Relaxed surfaces of Ni3Sn (Pmmn)

Miller indices refer to the conventional cell with roughly a = 4.2 Å, b = 5.3 Å, c = 4.5 Å. A slab's termination, or an adsorbate's site, needn't be the most stable one. Unless it was free, the lattice is the bulk crystal's, which may come from another functional.

A (001) slab (12 Ni and 4 Sn atoms), relaxed in r2SCAN:
16
Lattice="4.2259 0 0 0 5.277 0 0 0 21.7398" pbc="T T F"
Sn 1.056 1.319 7.09
Ni 1.056 3.958 7.407
Ni 3.169 2.68 7.85
Ni 3.169 5.235 7.85
Ni 1.056 0.035 9.386
Ni 1.056 2.603 9.386
Ni 3.169 1.319 9.994
Sn 3.169 3.958 10.093
Sn 1.056 1.319 11.647
Ni 1.056 3.958 11.745
Ni 3.169 2.674 12.354
Ni 3.169 5.242 12.354
Ni 1.056 0.042 13.89
Ni 1.056 2.597 13.89
Ni 3.169 1.319 14.333
Sn 3.169 3.958 14.65

A (001) slab with O added as an adsorbate (24 Ni, 1 O and 8 Sn atoms), relaxed in r2SCAN with the first 16 atoms held:
33
Lattice="4.2259 5.277 0 -4.2259 5.277 0 0 0 21.7398" pbc="T T F"
Sn 1.056 1.319 5.84
Sn 1.056 6.596 5.84
Ni -3.169 3.958 6.157
Ni 1.056 3.958 6.157
Ni -1.056 2.68 6.6
Ni -1.056 5.235 6.6
Ni 3.169 5.235 6.6
Ni -1.056 7.957 6.6
Ni 1.056 2.603 8.136
Ni -3.169 5.312 8.136
Ni 1.056 5.312 8.136
Ni 1.056 7.88 8.136
Ni -1.056 1.319 8.744
Ni -1.056 6.596 8.744
Sn -1.056 3.958 8.843
Sn 3.169 3.958 8.843
Sn 1.051 1.319 10.381
Sn 1.061 6.596 10.397
Ni -3.168 3.965 10.525
Ni 1.058 3.95 10.525
Ni -1.065 2.664 11.117
Ni -1.059 5.26 11.084
Ni 3.161 5.251 11.117
Ni -1.059 7.932 11.084
Ni 1.052 5.323 12.642
Ni 1.052 7.869 12.642
Ni 1.027 2.63 12.674
Ni -3.199 5.286 12.674
Ni -1.034 6.596 13.113
Ni 3.153 6.596 13.22
Sn 3.131 3.914 13.387
Sn -1.095 4.001 13.387
O 0.65 1.319 13.885

A (001) slab with O added as an adsorbate (24 Ni, 1 O and 8 Sn atoms), relaxed in r2SCAN with the first 16 atoms held:
33
Lattice="4.2259 5.277 0 -4.2259 5.277 0 0 0 21.7398" pbc="T T F"
Sn 1.056 1.319 5.84
Sn 1.056 6.596 5.84
Ni -3.169 3.958 6.157
Ni 1.056 3.958 6.157
Ni -1.056 2.68 6.6
Ni -1.056 5.235 6.6
Ni 3.169 5.235 6.6
Ni -1.056 7.957 6.6
Ni 1.056 2.603 8.136
Ni -3.169 5.312 8.136
Ni 1.056 5.312 8.136
Ni 1.056 7.88 8.136
Ni -1.056 1.319 8.744
Ni -1.056 6.596 8.744
Sn -1.056 3.958 8.843
Sn 3.169 3.958 8.843
Sn -3.155 6.609 10.399
Sn 1.049 6.607 10.395
Ni -3.162 3.95 10.482
Ni 1.061 3.959 10.503
Ni -1.024 2.67 11.095
Ni -1.047 5.239 11.099
Ni 3.165 5.253 11.087
Ni -1.054 7.973 11.149
Ni -3.149 5.285 12.597
Ni 1.039 5.316 12.616
Ni 1.041 7.891 12.635
Ni 1.023 2.588 12.72
Ni 3.124 6.604 13.072
Ni -1.031 6.527 13.151
Sn -1.078 3.929 13.401
Sn 3.243 4.091 13.449
O -1.997 7.694 14.161
